Relaxed crystal structures

Li2InPb (Fm-3m), relaxed in r2SCAN:
{"group": "Fm-3m", "cell": {"a": 6.913}, "sites": [["In", "4a", 0, 0, 0], ["Pb", "4b", 0.5, 0.5, 0.5], ["Li", "8c", 0.25, 0.25, 0.25]]}

Li3InH (Pm-3m), relaxed in PBE:
{"group": "Pm-3m", "cell": {"a": 4.158}, "sites": [["In", "1a", 0, 0, 0], ["H", "1b", 0.5, 0.5, 0.5], ["Li", "3c", 0, 0.5, 0.5]]}

LiIn2 (I4/mmm), relaxed in r2SCAN:
{"group": "I4/mmm", "cell": {"a": 3.161, "c": 13.308}, "sites": [["Li", "2a", 0, 0, 0], ["In", "4e", 0, 0, 0.3403]]}

Li2InSn (F-43m), relaxed in PBE:
{"group": "F-43m", "cell": {"a": 7.096}, "sites": [["In", "4a", 0, 0, 0], ["Sn", "4c", 0.25, 0.25, 0.25], ["Li", "4b", 0.5, 0.5, 0.5], ["Li", "4d", 0.75, 0.75, 0.75]]}

Li2ScIn (Fm-3m), relaxed in PBE:
{"group": "Fm-3m", "cell": {"a": 6.628}, "sites": [["In", "4a", 0, 0, 0], ["Sc", "4b", 0.5, 0.5, 0.5], ["Li", "8c", 0.25, 0.25, 0.25]]}

Li3In2Pb (P-3m1), relaxed in r2SCAN:
{"group": "P-3m1", "cell": {"a": 4.856, "c": 5.927}, "sites": [["Pb", "1a", 0, 0, 0], ["In", "2d", "1/3", "2/3", 0.3475], ["Li", "1b", 0, 0, 0.5], ["Li", "2d", "1/3", "2/3", 0.8395]]}
